Relaxed point defects in Fe3Ni3Pt2 (Pmmm)

Each is one defect in a periodic cell, named by the atoms that it adds and removes. Nearby atoms may have rearranged, and its site needn't be the most stable one. Unless it was free, the lattice is the bulk crystal's, which may come from another functional.

One Fe vacancy (Fe23Ni24Pt16, net moment 96.2 μB), relaxed in r2SCAN:
63
Lattice="7.3279 7.369 0 7.3279 -7.369 0 -7.3279 0 -7.3791" pbc="T T T"
Fe 5.545 0 -5.578
Fe 9.11 0 -5.578
Pt 3.66 -5.535 -5.509
Fe 1.837 -3.677 -5.507
Fe 5.491 -3.692 -5.507
Pt 0 -1.836 -5.507
Pt 3.668 -1.834 -5.509
Pt 7.328 -1.845 -5.529
Fe -1.832 0 -5.503
Fe 1.832 0 -5.503
Pt 0 1.836 -5.507
Pt 3.668 1.834 -5.509
Pt 7.328 1.845 -5.529
Fe 1.837 3.677 -5.507
Fe 5.491 3.692 -5.507
Pt 3.66 5.535 -5.509
Ni 0 -3.684 -3.69
Ni 3.664 -3.684 -3.69
Ni -1.832 -1.833 -3.681
Ni 1.832 -1.833 -3.681
Ni 5.496 -1.833 -3.698
Ni 9.16 -1.833 -3.698
Ni -3.664 0 -3.69
Ni 0 0 -3.669
Ni 3.664 0 -3.69
Ni 7.328 0 -3.71
Ni -1.832 1.833 -3.681
Ni 1.832 1.833 -3.681
Ni 5.496 1.833 -3.698
Ni 9.16 1.833 -3.698
Ni 0 3.684 -3.69
Ni 3.664 3.684 -3.69
Pt 3.668 -5.535 -1.871
Fe 1.837 -3.692 -1.872
Fe 5.491 -3.677 -1.872
Pt 0 -1.845 -1.85
Pt 3.66 -1.834 -1.871
Pt 7.328 -1.836 -1.872
Fe 5.496 0 -1.876
Fe 9.16 0 -1.876
Pt 0 1.845 -1.85
Pt 3.66 1.834 -1.871
Pt 7.328 1.836 -1.872
Fe 1.837 3.692 -1.872
Fe 5.491 3.677 -1.872
Pt 3.668 5.535 -1.871
Fe -1.782 0 -1.801
Fe 1.782 0 -1.801
Ni 5.497 -5.52 0
Ni 9.159 -5.52 0
Fe 3.664 -3.684 0
Fe 7.328 -3.683 0
Ni 5.496 -1.839 0
Ni 9.16 -1.839 0
Fe 3.66 0 0
Fe 7.328 0 0
Fe 10.996 0 0
Ni 5.496 1.839 0
Ni 9.16 1.839 0
Fe 3.664 3.684 0
Fe 7.328 3.683 0
Ni 5.497 5.52 0
Ni 9.159 5.52 0
